Relaxed structures from a DFT study of interstitial N at the Σ11 (113)[1-10] symmetric tilt grain boundary in L12 Al3Sc

They can include metastable forms and reference structures, such as a clean host or a free molecule. Learned potentials proposed many of the starting structures, and made any amorphous part.

A periodic cell (Al132NSc44), relaxed in r2SCAN with the first 24 atoms held:
177
Lattice="11.5587 0 0 -2.8897 9.5839 0 0 0 27.6791" pbc="T T T"
Al 4.335 4.705 0
Al 10.114 4.705 0
Sc 1.445 4.833 0
Sc 7.224 4.833 0
Al 0.033 9.565 0
Al 2.856 9.565 0
Al 5.812 9.565 0
Al 8.636 9.565 0
Al -0.01 2.573 1.354
Al 2.9 2.573 1.354
Al 5.769 2.573 1.354
Al 8.679 2.573 1.354
Al 1.445 7.404 1.386
Al 7.224 7.404 1.386
Sc -1.445 7.397 1.471
Sc 4.335 7.397 1.471
Sc -1.445 7.397 26.208
Sc 4.335 7.397 26.208
Al -0.01 2.573 26.325
Al 2.9 2.573 26.325
Al 5.769 2.573 26.325
Al 8.679 2.573 26.325
Al 1.445 7.404 26.293
Al 7.224 7.404 26.293
Sc 4.335 0.412 2.613
Sc 10.113 0.412 2.614
Al 1.445 0.465 2.555
Al 7.224 0.466 2.556
Al 0.009 5.19 2.551
Al 2.882 5.191 2.552
Al 5.788 5.19 2.552
Al 8.662 5.19 2.551
Sc 1.446 3.047 3.83
Al 4.336 3.049 3.808
Sc 7.225 3.05 3.833
Al 10.114 3.05 3.808
Al 0.003 7.845 3.846
Al 2.889 7.846 3.848
Al 5.782 7.845 3.849
Al 8.665 7.845 3.849
Sc -1.445 5.662 5.035
Al 1.447 5.666 5.035
Sc 4.337 5.661 5.035
Al 7.225 5.667 5.047
Al 0.002 0.875 5.063
Al 2.887 0.875 5.063
Al 5.783 0.877 5.065
Al 8.665 0.876 5.065
Al -0.002 3.491 6.296
Al 2.894 3.491 6.297
Al 5.78 3.495 6.302
Al 8.67 3.496 6.302
Al -1.447 8.273 6.307
Sc 1.446 8.279 6.296
Al 4.338 8.275 6.307
Sc 7.224 8.282 6.301
Sc 1.443 1.307 7.525
Al 4.336 1.317 7.516
Sc 7.228 1.312 7.531
Al 10.114 1.315 7.523
Al -0.003 6.09 7.51
Al 2.895 6.092 7.511
Al 5.78 6.096 7.534
Al 8.668 6.094 7.532
Al 1.445 3.913 8.775
Sc 4.332 3.928 8.799
Al 7.225 3.923 8.792
Sc 10.117 3.929 8.798
Al 0.001 8.722 8.754
Al 2.892 8.722 8.757
Al 5.786 8.718 8.772
Al 8.663 8.715 8.771
Sc 1.445 6.539 9.925
Al 0.003 1.734 9.979
Al 2.887 1.732 9.974
Al 5.784 1.742 9.981
Al 8.668 1.742 9.989
Al -1.443 6.544 10
Al 4.333 6.546 10.006
Sc 7.224 6.541 10.011
Al 1.445 9.123 11.234
Sc -1.431 9.162 11.23
Sc 4.321 9.17 11.233
Al 0.013 4.42 11.283
Al 2.877 4.421 11.285
Al 5.785 4.397 11.288
Al 8.668 4.396 11.288
Al 7.224 9.116 11.283
Al 1.442 2.17 12.422
Sc 4.332 2.186 12.36
Al 7.233 2.193 12.448
Sc 10.123 2.186 12.366
Al 0.042 7 12.466
Al 2.845 7.005 12.467
Al 5.747 7.008 12.496
Al 8.702 7.004 12.497
Al 0.03 0.005 13.84
Al 8.642 0.013 13.838
Al 2.813 0.098 13.838
Al 5.847 0.102 13.839
Sc 1.445 4.696 13.839
Sc 7.225 4.768 13.838
Al -1.453 4.873 13.839
Al 4.34 4.874 13.837
N 1.442 6.897 13.838
Al 7.224 2.193 15.227
Al 0.042 6.999 15.211
Al 2.844 7.006 15.209
Al 5.745 7.008 15.181
Al 8.701 7.004 15.18
Al 1.432 2.169 15.253
Sc 4.324 2.186 15.317
Sc 10.114 2.187 15.312
Al 0.011 4.419 16.394
Al 2.873 4.421 16.393
Al 5.783 4.396 16.389
Al 8.663 4.397 16.39
Al 1.442 9.122 16.442
Al 7.222 9.116 16.393
Sc -1.433 9.162 16.448
Sc 4.318 9.17 16.444
Al -0.001 1.734 17.698
Al 2.883 1.731 17.705
Al 5.779 1.742 17.695
Al 8.665 1.742 17.69
Al -1.445 6.544 17.677
Al 4.332 6.546 17.671
Sc 7.223 6.541 17.666
Sc 1.443 6.539 17.752
Al 1.442 3.914 18.903
Sc 4.329 3.928 18.879
Al 7.223 3.923 18.886
Sc 10.115 3.929 18.88
Al -0.003 8.721 18.923
Al 2.889 8.723 18.921
Al 5.782 8.716 18.905
Al 8.66 8.716 18.907
Sc 7.225 1.312 20.147
Al 5.778 6.096 20.144
Al 8.666 6.094 20.145
Sc 1.441 1.307 20.153
Al 4.333 1.317 20.163
Al 10.112 1.316 20.155
Al -0.005 6.09 20.166
Al 2.892 6.091 20.166
Al -0.004 3.492 21.381
Al 2.891 3.491 21.382
Al 5.778 3.495 21.376
Al 8.668 3.495 21.376
Al -1.449 8.273 21.371
Sc 1.443 8.279 21.382
Al 4.335 8.274 21.37
Sc 7.222 8.282 21.377
Al 0.002 0.875 22.615
Al 2.887 0.875 22.616
Al 5.782 0.876 22.614
Al 8.665 0.876 22.613
Sc -1.448 5.662 22.643
Al 1.444 5.666 22.642
Sc 4.335 5.66 22.643
Al 7.222 5.666 22.631
Sc 1.444 3.047 23.849
Sc 7.223 3.049 23.846
Al 0.001 7.846 23.831
Al 2.888 7.846 23.832
Al 5.781 7.846 23.829
Al 8.666 7.845 23.829
Al 4.334 3.049 23.871
Al 10.112 3.049 23.87
Sc 4.335 0.412 25.066
Sc 10.113 0.412 25.065
Al 1.444 0.466 25.124
Al 7.224 0.467 25.124
Al 0.008 5.189 25.127
Al 2.88 5.19 25.128
Al 5.787 5.189 25.126
Al 8.66 5.19 25.127

A slab (Al132NSc44), relaxed in r2SCAN with the first 24 atoms held:
177
Lattice="11.5587 0 0 -2.8897 9.5839 0 0 0 39.16" pbc="T T F"
Sc -1.445 7.403 18.724
Sc 4.334 7.403 18.724
Al -0.007 2.579 18.839
Al 2.896 2.579 18.839
Al 5.773 2.579 18.839
Al 8.675 2.579 18.839
Al 1.444 7.412 18.81
Al 7.224 7.412 18.81
Al 4.334 4.71 20.189
Al 10.114 4.71 20.189
Sc 1.444 4.84 20.193
Sc 7.224 4.84 20.193
Al 0.034 9.574 20.193
Al 2.855 9.574 20.193
Al 5.814 9.574 20.193
Al 8.635 9.574 20.193
Al -0.008 2.581 21.546
Al 2.897 2.581 21.546
Al 5.772 2.581 21.546
Al 8.677 2.581 21.546
Al 1.444 7.412 21.581
Al 7.224 7.412 21.581
Sc -1.445 7.401 21.663
Sc 4.334 7.401 21.663
Al 5.752 0.018 6.513
Sc 7.222 4.695 6.498
Sc 1.482 4.768 6.5
Al -1.419 4.902 6.531
Al 4.356 5.014 6.545
Al 8.354 9.192 6.527
Al 5.733 9.571 6.521
Al 0.114 9.507 6.56
N 1.248 0.569 6.73
Al 7.257 2.12 7.621
Al 0.02 6.978 7.597
Al 2.87 7.016 7.608
Al 5.814 7.006 7.631
Al 1.522 2.184 7.663
Sc 10.119 2.19 7.651
Sc 4.428 2.296 7.677
Al 8.678 6.867 7.676
Al 8.696 4.34 8.933
Al -0.009 4.354 8.911
Al 2.929 4.396 8.934
Sc -1.488 9.139 8.901
Al 5.8 4.385 8.953
Sc 4.308 9.129 8.987
Al 1.434 9.176 8.966
Al 7.181 9.153 9.002
Al 0.012 1.759 10.142
Al 2.883 1.76 10.134
Al -1.436 6.518 10.136
Al 4.338 6.526 10.128
Al 8.661 1.748 10.17
Al 5.799 1.764 10.172
Sc 1.444 6.523 10.196
Sc 7.235 6.516 10.222
Al 1.45 3.917 11.414
Sc 4.339 3.93 11.419
Al 7.231 3.929 11.443
Sc 10.12 3.925 11.421
Al -0.012 8.716 11.399
Al 2.889 8.714 11.426
Al 5.768 8.712 11.433
Al 8.676 8.709 11.417
Sc 1.445 1.316 12.646
Al 4.335 1.312 12.644
Al 10.113 1.31 12.644
Sc 7.223 1.32 12.658
Al -0.001 6.099 12.653
Al 2.894 6.1 12.659
Al 5.775 6.101 12.668
Al 8.679 6.1 12.662
Al -0.001 3.491 13.891
Al 2.894 3.492 13.891
Al 5.776 3.494 13.9
Al 8.674 3.493 13.901
Al -1.444 8.283 13.883
Sc 1.44 8.287 13.876
Al 4.332 8.284 13.897
Sc 7.226 8.289 13.883
Al 0.001 0.88 15.121
Al 2.887 0.88 15.12
Al 5.778 0.881 15.123
Al 8.667 0.881 15.124
Al 1.446 5.67 15.139
Al 7.225 5.67 15.142
Sc -1.442 5.665 15.155
Sc 4.334 5.662 15.162
Al 0.002 7.85 16.34
Al 8.668 7.849 16.341
Al 2.885 7.851 16.34
Al 5.78 7.851 16.342
Sc 1.445 3.051 16.355
Al 4.334 3.052 16.388
Sc 7.224 3.053 16.362
Al 10.114 3.053 16.386
Sc 4.333 0.418 17.578
Sc 10.114 0.417 17.577
Al 1.445 0.47 17.633
Al 7.224 0.469 17.633
Al 0.01 5.196 17.639
Al 2.879 5.196 17.641
Al 5.789 5.196 17.641
Al 8.661 5.197 17.641
Al 0.009 5.197 22.746
Al 2.88 5.197 22.745
Al 5.789 5.197 22.746
Al 8.659 5.197 22.745
Sc 4.334 0.419 22.807
Sc 10.114 0.42 22.807
Al 1.445 0.469 22.754
Al 7.224 0.47 22.753
Sc 1.445 3.051 24.02
Al 4.335 3.053 24.006
Sc 7.224 3.051 24.02
Al 10.114 3.053 24.006
Al 0.001 7.854 24.051
Al 2.888 7.854 24.05
Al 5.78 7.854 24.05
Al 8.667 7.854 24.05
Sc -1.445 5.668 25.231
Al 1.445 5.673 25.229
Sc 4.335 5.668 25.232
Al 7.224 5.673 25.229
Al 0.004 0.879 25.263
Al 2.886 0.879 25.263
Al 5.783 0.879 25.263
Al 8.665 0.879 25.263
Al 0.005 3.493 26.49
Al 2.885 3.493 26.49
Al 5.784 3.493 26.49
Al 8.665 3.493 26.49
Al -1.445 8.278 26.523
Sc 1.445 8.29 26.511
Al 4.335 8.278 26.523
Sc 7.224 8.29 26.511
Sc 1.445 1.318 27.739
Al 4.334 1.319 27.719
Sc 7.224 1.318 27.739
Al 10.114 1.319 27.719
Al 0.007 6.089 27.718
Al 2.883 6.088 27.717
Al 5.787 6.088 27.718
Al 8.663 6.089 27.717
Sc 4.334 3.908 28.937
Sc 10.114 3.908 28.937
Al 1.445 3.902 29.03
Al 7.224 3.902 29.03
Al 0.012 8.73 29.002
Al 2.877 8.73 29.004
Al 5.792 8.73 29.003
Al 8.656 8.729 29.004
Al 0 1.753 30.218
Al 2.889 1.753 30.219
Al 5.779 1.753 30.218
Al 8.669 1.752 30.219
Al -1.445 6.54 30.157
Sc 1.445 6.509 30.168
Al 4.335 6.54 30.157
Sc 7.224 6.509 30.168
Al -0.025 4.38 31.531
Al 2.914 4.38 31.531
Al 5.755 4.38 31.532
Al 8.693 4.38 31.531
Sc -1.445 9.215 31.492
Sc 4.334 9.215 31.492
Al 1.445 9.074 31.6
Al 7.224 9.074 31.6
Al 1.445 2.37 32.603
Al 7.224 2.369 32.603
Al -0.083 6.943 32.563
Al 2.972 6.942 32.561
Al 5.696 6.943 32.563
Al 8.752 6.942 32.561
Sc 4.334 2.116 32.66
Sc 10.114 2.116 32.659

A slab (Al132NSc44), relaxed in r2SCAN with the first 24 atoms held:
177
Lattice="11.5587 0 0 -2.8897 9.5839 0 0 0 39.16" pbc="T T F"
Sc -1.445 7.403 18.724
Sc 4.334 7.403 18.724
Al -0.007 2.579 18.839
Al 2.896 2.579 18.839
Al 5.773 2.579 18.839
Al 8.675 2.579 18.839
Al 1.444 7.412 18.81
Al 7.224 7.412 18.81
Al 4.334 4.71 20.189
Al 10.114 4.71 20.189
Sc 1.444 4.84 20.193
Sc 7.224 4.84 20.193
Al 0.034 9.574 20.193
Al 2.855 9.574 20.193
Al 5.814 9.574 20.193
Al 8.635 9.574 20.193
Al -0.008 2.581 21.546
Al 2.897 2.581 21.546
Al 5.772 2.581 21.546
Al 8.677 2.581 21.546
Al 1.444 7.412 21.581
Al 7.224 7.412 21.581
Sc -1.445 7.401 21.663
Sc 4.334 7.401 21.663
Sc 1.446 4.729 6.496
Sc 7.225 4.729 6.496
Al -1.443 4.984 6.55
Al 4.336 4.984 6.55
Al 0.082 9.556 6.59
Al 2.81 9.557 6.59
Al 5.861 9.556 6.591
Al 8.589 9.557 6.59
Al 1.445 2.105 7.559
Al 7.225 2.105 7.559
Al 0.026 6.992 7.623
Al 2.865 6.992 7.622
Al 5.806 6.992 7.623
Al 8.645 6.992 7.622
Sc 4.335 2.245 7.659
Sc 10.115 2.245 7.659
Al 0 4.364 8.935
Al 2.891 4.365 8.938
Al 5.779 4.364 8.936
Al 8.67 4.365 8.937
Sc -1.444 9.122 8.988
Sc 4.335 9.122 8.988
Al 1.446 9.155 8.992
Al 7.225 9.155 8.992
Al 2.878 1.759 10.15
Al 8.657 1.759 10.149
Al -1.444 6.513 10.123
Al 4.335 6.513 10.123
Al 0.013 1.759 10.151
Al 5.792 1.759 10.151
Sc 1.445 6.52 10.216
Sc 7.225 6.52 10.216
Al 1.446 3.928 11.433
Sc 4.335 3.929 11.42
Al 7.225 3.928 11.433
Sc 10.114 3.929 11.42
Al -0.005 8.706 11.429
Al 2.897 8.706 11.428
Al 5.775 8.706 11.429
Al 8.676 8.706 11.428
Sc 1.445 1.319 12.645
Al 4.335 1.313 12.64
Sc 7.225 1.319 12.645
Al 10.114 1.313 12.64
Al -0.005 6.099 12.665
Al 2.896 6.099 12.666
Al 5.774 6.099 12.666
Al 8.676 6.099 12.666
Al -0.003 3.492 13.894
Al 2.894 3.491 13.894
Al 5.776 3.492 13.894
Al 8.673 3.492 13.894
Al -1.444 8.284 13.896
Sc 1.445 8.288 13.885
Al 4.334 8.283 13.896
Sc 7.224 8.288 13.886
Al 0.001 0.883 15.119
Al 2.887 0.883 15.12
Al 5.781 0.883 15.119
Al 8.667 0.883 15.119
Al 1.445 5.67 15.141
Al 7.224 5.67 15.141
Sc -1.445 5.663 15.162
Sc 4.335 5.663 15.162
Al 0.002 7.85 16.343
Al 2.887 7.85 16.342
Al 5.781 7.85 16.343
Al 8.666 7.85 16.343
Sc 1.445 3.052 16.358
Al 4.335 3.053 16.386
Sc 7.224 3.052 16.358
Al 10.114 3.053 16.385
Sc 4.334 0.419 17.576
Sc 10.113 0.419 17.575
Al 1.445 0.47 17.634
Al 7.224 0.47 17.634
Al 0.01 5.196 17.639
Al 2.879 5.197 17.64
Al 5.789 5.196 17.64
Al 8.659 5.197 17.641
Al 0.008 5.197 22.748
Al 2.879 5.197 22.746
Al 5.79 5.196 22.747
Al 8.659 5.198 22.747
Sc 4.334 0.42 22.803
Sc 10.114 0.42 22.809
Al 1.444 0.47 22.751
Al 7.224 0.471 22.753
Sc 1.444 3.05 24.02
Al 4.335 3.054 24.005
Sc 7.227 3.053 24.027
Al 10.115 3.054 24.007
Al -0.001 7.852 24.046
Al 2.887 7.852 24.045
Al 5.781 7.852 24.048
Al 8.668 7.851 24.049
Sc -1.449 5.669 25.24
Al 1.442 5.673 25.226
Sc 4.336 5.669 25.234
Al 7.225 5.674 25.241
Al 0.003 0.88 25.265
Al 2.887 0.882 25.257
Al 5.783 0.881 25.256
Al 8.668 0.879 25.265
Al 0.003 3.496 26.495
Al 2.887 3.495 26.487
Al 5.787 3.494 26.492
Al 8.669 3.493 26.5
Al -1.445 8.279 26.518
Sc 1.443 8.291 26.497
Al 4.333 8.275 26.519
Sc 7.224 8.289 26.508
Sc 1.449 1.321 27.738
Al 4.341 1.321 27.708
Sc 7.23 1.314 27.737
Al 10.117 1.31 27.736
Al -0.001 6.098 27.72
Al 2.877 6.095 27.712
Al 5.785 6.093 27.728
Al 8.656 6.101 27.747
Sc 4.344 3.906 28.931
Al 1.447 3.915 29.024
Al 7.232 3.908 29.016
Sc 10.113 3.912 28.955
Al 0.018 8.735 28.98
Al 2.879 8.719 28.982
Al 5.791 8.731 29.009
Al 8.66 8.732 29.019
Al 4.289 6.54 30.148
Al 5.805 1.728 30.221
Al 8.66 1.743 30.242
Al 0.037 1.786 30.219
Al 2.91 1.775 30.2
Sc 1.417 6.517 30.165
Al -1.456 6.563 30.186
Sc 7.178 6.528 30.254
Al 5.788 4.255 31.475
Al -0.021 4.407 31.544
Al 2.924 4.397 31.523
Al 1.476 9.09 31.535
Sc 4.338 9.16 31.499
Al 7.301 9.156 31.496
Sc -1.352 9.269 31.472
Al 8.688 4.37 31.558
N 7.02 7.536 32.42
Al 7.249 2.289 32.622
Al 1.466 2.403 32.606
Al 5.456 6.577 32.625
Al 8.782 6.903 32.594
Al -0.025 6.992 32.644
Al 2.836 6.961 32.639
Sc 4.33 2.083 32.656
Sc 10.151 2.158 32.655

A slab (Al132NSc44), relaxed in r2SCAN with the first 24 atoms held:
177
Lattice="11.5587 0 0 -2.8897 9.5839 0 0 0 39.16" pbc="T T F"
Sc -1.445 7.403 18.724
Sc 4.334 7.403 18.724
Al -0.007 2.579 18.839
Al 2.896 2.579 18.839
Al 5.773 2.579 18.839
Al 8.675 2.579 18.839
Al 1.444 7.412 18.81
Al 7.224 7.412 18.81
Al 4.334 4.71 20.189
Al 10.114 4.71 20.189
Sc 1.444 4.84 20.193
Sc 7.224 4.84 20.193
Al 0.034 9.574 20.193
Al 2.855 9.574 20.193
Al 5.814 9.574 20.193
Al 8.635 9.574 20.193
Al -0.008 2.581 21.546
Al 2.897 2.581 21.546
Al 5.772 2.581 21.546
Al 8.677 2.581 21.546
Al 1.444 7.412 21.581
Al 7.224 7.412 21.581
Sc -1.445 7.401 21.663
Sc 4.334 7.401 21.663
Sc 1.446 4.728 6.496
Sc 7.226 4.728 6.496
Al -1.443 4.983 6.549
Al 4.336 4.983 6.549
Al 0.083 9.555 6.59
Al 2.81 9.556 6.589
Al 5.862 9.555 6.59
Al 8.589 9.556 6.589
Al 1.446 2.104 7.559
Al 7.225 2.104 7.559
Al 0.027 6.991 7.623
Al 2.866 6.991 7.622
Al 5.806 6.991 7.623
Al 8.645 6.991 7.622
Sc 4.336 2.244 7.658
Sc 10.115 2.244 7.658
Al 0 4.364 8.935
Al 2.891 4.364 8.937
Al 5.78 4.364 8.935
Al 8.671 4.364 8.937
Sc -1.444 9.121 8.987
Sc 4.336 9.121 8.988
Al 1.446 9.154 8.992
Al 7.225 9.154 8.992
Al 2.879 1.758 10.149
Al 8.658 1.758 10.149
Al -1.444 6.513 10.122
Al 4.336 6.513 10.123
Al 0.013 1.758 10.15
Al 5.793 1.759 10.15
Sc 1.446 6.519 10.216
Sc 7.225 6.519 10.216
Al 1.446 3.927 11.432
Sc 4.336 3.928 11.42
Al 7.225 3.928 11.432
Sc 10.115 3.928 11.42
Al -0.004 8.705 11.428
Al 2.897 8.705 11.428
Al 5.775 8.705 11.428
Al 8.677 8.705 11.428
Sc 1.446 1.318 12.644
Al 4.335 1.312 12.64
Sc 7.225 1.318 12.644
Al 10.115 1.313 12.64
Al -0.005 6.098 12.665
Al 2.897 6.099 12.666
Al 5.774 6.099 12.665
Al 8.676 6.099 12.666
Al -0.003 3.491 13.894
Al 2.894 3.491 13.894
Al 5.776 3.491 13.894
Al 8.673 3.491 13.894
Al -1.444 8.283 13.895
Sc 1.445 8.287 13.885
Al 4.335 8.283 13.896
Sc 7.224 8.287 13.885
Al 0.002 0.883 15.119
Al 2.887 0.883 15.119
Al 5.781 0.883 15.119
Al 8.667 0.883 15.119
Al 1.445 5.669 15.141
Al 7.225 5.669 15.14
Sc -1.444 5.663 15.162
Sc 4.335 5.663 15.163
Al 8.666 7.85 16.342
Al 0.003 7.85 16.343
Al 2.887 7.85 16.343
Al 5.782 7.85 16.343
Sc 1.445 3.052 16.358
Al 4.335 3.052 16.385
Sc 7.224 3.052 16.357
Al 10.114 3.052 16.385
Sc 4.334 0.419 17.576
Sc 10.113 0.418 17.576
Al 1.445 0.47 17.633
Al 7.224 0.47 17.633
Al 0.01 5.196 17.64
Al 2.88 5.196 17.641
Al 5.789 5.196 17.64
Al 8.659 5.196 17.641
Al 0.009 5.197 22.747
Al 2.879 5.198 22.745
Al 5.79 5.197 22.746
Al 8.659 5.199 22.748
Sc 4.334 0.419 22.806
Sc 10.114 0.42 22.806
Al 1.444 0.471 22.753
Al 7.224 0.469 22.752
Sc 1.444 3.054 24.024
Al 4.334 3.053 24.005
Sc 7.227 3.051 24.023
Al 10.116 3.055 24.009
Al 2.887 7.852 24.049
Al 5.779 7.853 24.048
Al 8.668 7.853 24.049
Al 0.001 7.853 24.051
Sc -1.441 5.669 25.238
Al 1.446 5.672 25.233
Sc 4.334 5.667 25.233
Al 7.226 5.674 25.227
Al 0.004 0.88 25.261
Al 2.887 0.879 25.26
Al 5.784 0.874 25.259
Al 8.668 0.879 25.26
Al 0.006 3.499 26.501
Al 2.886 3.498 26.488
Al 5.786 3.493 26.485
Al 8.672 3.494 26.496
Al -1.446 8.283 26.519
Sc 1.444 8.284 26.512
Al 4.333 8.278 26.516
Sc 7.221 8.291 26.505
Sc 1.451 1.327 27.726
Al 4.337 1.317 27.714
Sc 7.228 1.317 27.727
Al 10.116 1.326 27.718
Al 0.01 6.084 27.743
Al 2.879 6.088 27.73
Al 5.786 6.095 27.713
Al 8.667 6.093 27.718
Sc 4.337 3.908 28.931
Al 7.226 3.915 29.01
Sc 10.126 3.916 28.968
Al 0.011 8.733 28.991
Al 2.876 8.731 29.001
Al 5.791 8.744 28.995
Al 8.656 8.741 28.979
Al 1.45 3.893 29.083
Al -0.025 1.718 30.18
Al 2.901 1.751 30.194
Al 5.792 1.768 30.198
Al 8.665 1.77 30.222
Sc 1.439 6.5 30.21
Sc 7.22 6.537 30.151
Al -1.458 6.567 30.17
Al 4.34 6.551 30.157
Sc -1.448 9.243 31.448
Al 3.005 4.411 31.526
Al 5.779 4.397 31.505
Al 8.616 4.391 31.476
Sc 4.33 9.235 31.486
Al 1.441 9.102 31.56
Al 7.228 9.086 31.588
Al -0.071 4.505 31.675
Sc 4.361 2.123 32.641
Al 7.186 2.385 32.594
Al 8.769 6.942 32.552
Al 2.984 6.964 32.565
Al 5.703 6.967 32.559
Al -0.097 7.074 32.572
Sc 10.106 2.154 32.745
Al 1.57 2.378 32.719
N 0.057 3.32 33.083

A slab (Al132NSc44), relaxed in r2SCAN with the first 24 atoms held:
177
Lattice="11.5587 0 0 -2.8897 9.5839 0 0 0 39.16" pbc="T T F"
Sc -1.445 7.403 18.724
Sc 4.334 7.403 18.724
Al -0.007 2.579 18.839
Al 2.896 2.579 18.839
Al 5.773 2.579 18.839
Al 8.675 2.579 18.839
Al 1.444 7.412 18.81
Al 7.224 7.412 18.81
Al 4.334 4.71 20.189
Al 10.114 4.71 20.189
Sc 1.444 4.84 20.193
Sc 7.224 4.84 20.193
Al 0.034 9.574 20.193
Al 2.855 9.574 20.193
Al 5.814 9.574 20.193
Al 8.635 9.574 20.193
Al -0.008 2.581 21.546
Al 2.897 2.581 21.546
Al 5.772 2.581 21.546
Al 8.677 2.581 21.546
Al 1.444 7.412 21.581
Al 7.224 7.412 21.581
Sc -1.445 7.401 21.663
Sc 4.334 7.401 21.663
Sc 1.773 4.182 6.313
Al 2.782 0.332 6.351
N 2.502 2.238 6.381
Sc 7.274 4.688 6.487
Al -1.361 4.885 6.5
Al 4.461 5.093 6.519
Al 2.69 9.54 6.537
Al 5.851 9.55 6.575
Al 8.575 9.471 6.605
Al 7.207 2.083 7.571
Sc 4.282 2.36 7.562
Al 0.062 6.874 7.612
Al 8.733 6.923 7.583
Al 2.852 6.956 7.573
Al 5.868 7.015 7.612
Sc 10.079 2.199 7.711
Al 1.338 2.043 7.869
Al 0.063 4.341 8.881
Al 5.804 4.386 8.934
Al 8.709 4.357 8.923
Al 1.394 9.183 8.903
Al 2.905 4.424 8.973
Sc -1.467 9.072 8.988
Sc 4.304 9.125 8.954
Al 7.207 9.137 9.007
Al 5.767 1.764 10.134
Al -1.427 6.489 10.125
Al 4.338 6.532 10.113
Al -0.036 1.717 10.229
Al 2.882 1.758 10.164
Al 8.63 1.753 10.158
Sc 7.249 6.516 10.205
Sc 1.44 6.555 10.219
Al 1.451 3.927 11.414
Sc 4.346 3.944 11.429
Al 7.226 3.928 11.429
Sc 10.116 3.915 11.418
Al -0.003 8.72 11.416
Al 2.881 8.731 11.406
Al 5.765 8.712 11.421
Al 8.673 8.693 11.438
Al 4.335 1.32 12.643
Sc 7.214 1.322 12.648
Sc 1.445 1.314 12.657
Al 10.103 1.311 12.661
Al -0.005 6.097 12.656
Al 2.899 6.11 12.66
Al 5.781 6.103 12.663
Al 8.675 6.091 12.668
Al -0.002 3.493 13.894
Al 2.894 3.496 13.891
Al 5.779 3.497 13.897
Al 8.673 3.489 13.898
Al -1.446 8.279 13.895
Sc 1.443 8.292 13.874
Al 4.33 8.285 13.888
Sc 7.221 8.285 13.888
Al -0.003 0.883 15.123
Al 2.888 0.881 15.123
Al 5.78 0.882 15.121
Al 8.661 0.88 15.125
Al 1.446 5.671 15.139
Al 7.226 5.668 15.141
Sc -1.442 5.664 15.158
Sc 4.336 5.665 15.159
Al 5.781 7.85 16.343
Al 8.665 7.848 16.343
Al 0.002 7.85 16.34
Al 2.887 7.851 16.34
Sc 1.446 3.053 16.357
Al 4.335 3.053 16.386
Sc 7.224 3.051 16.36
Al 10.113 3.052 16.385
Sc 4.334 0.418 17.577
Sc 10.113 0.418 17.577
Al 1.445 0.471 17.635
Al 7.224 0.469 17.634
Al 0.01 5.197 17.639
Al 2.88 5.197 17.64
Al 5.789 5.196 17.64
Al 8.659 5.196 17.64
Al 0.009 5.197 22.746
Al 2.88 5.197 22.745
Al 5.789 5.196 22.746
Al 8.659 5.197 22.745
Sc 4.334 0.419 22.807
Sc 10.114 0.419 22.807
Al 1.444 0.469 22.754
Al 7.224 0.469 22.754
Sc 1.445 3.051 24.02
Al 4.335 3.053 24.006
Sc 7.224 3.051 24.02
Al 10.114 3.053 24.007
Al 0.001 7.854 24.051
Al 2.888 7.854 24.05
Al 5.78 7.854 24.05
Al 8.667 7.853 24.05
Sc -1.445 5.668 25.232
Al 1.445 5.673 25.229
Sc 4.335 5.668 25.232
Al 7.224 5.673 25.229
Al 0.004 0.879 25.263
Al 2.886 0.88 25.264
Al 5.783 0.879 25.263
Al 8.665 0.879 25.264
Al 0.005 3.493 26.49
Al 2.885 3.493 26.49
Al 5.784 3.493 26.49
Al 8.664 3.493 26.49
Al -1.445 8.278 26.523
Sc 1.444 8.29 26.511
Al 4.335 8.278 26.523
Sc 7.224 8.29 26.511
Sc 1.445 1.318 27.739
Al 4.334 1.319 27.719
Sc 7.224 1.318 27.739
Al 10.114 1.319 27.719
Al 0.007 6.089 27.718
Al 2.883 6.088 27.718
Al 5.787 6.089 27.718
Al 8.662 6.088 27.718
Sc 4.334 3.908 28.937
Sc 10.113 3.908 28.937
Al 1.444 3.902 29.031
Al 7.224 3.902 29.031
Al 0.012 8.73 29.003
Al 2.877 8.73 29.004
Al 5.791 8.73 29.003
Al 8.656 8.73 29.004
Al -0.001 1.753 30.218
Al 2.889 1.753 30.219
Al 5.779 1.753 30.218
Al 8.668 1.752 30.219
Al -1.445 6.541 30.157
Sc 1.445 6.509 30.168
Al 4.334 6.541 30.157
Sc 7.224 6.509 30.168
Al -0.025 4.38 31.532
Al 2.914 4.38 31.531
Al 5.754 4.38 31.532
Al 8.693 4.38 31.531
Sc -1.445 9.215 31.492
Sc 4.334 9.215 31.492
Al 1.444 9.074 31.6
Al 7.224 9.074 31.6
Al 1.445 2.37 32.603
Al 7.224 2.369 32.603
Al -0.084 6.943 32.563
Al 2.972 6.942 32.561
Al 5.696 6.943 32.563
Al 8.752 6.942 32.561
Sc 4.334 2.116 32.66
Sc 10.113 2.116 32.66
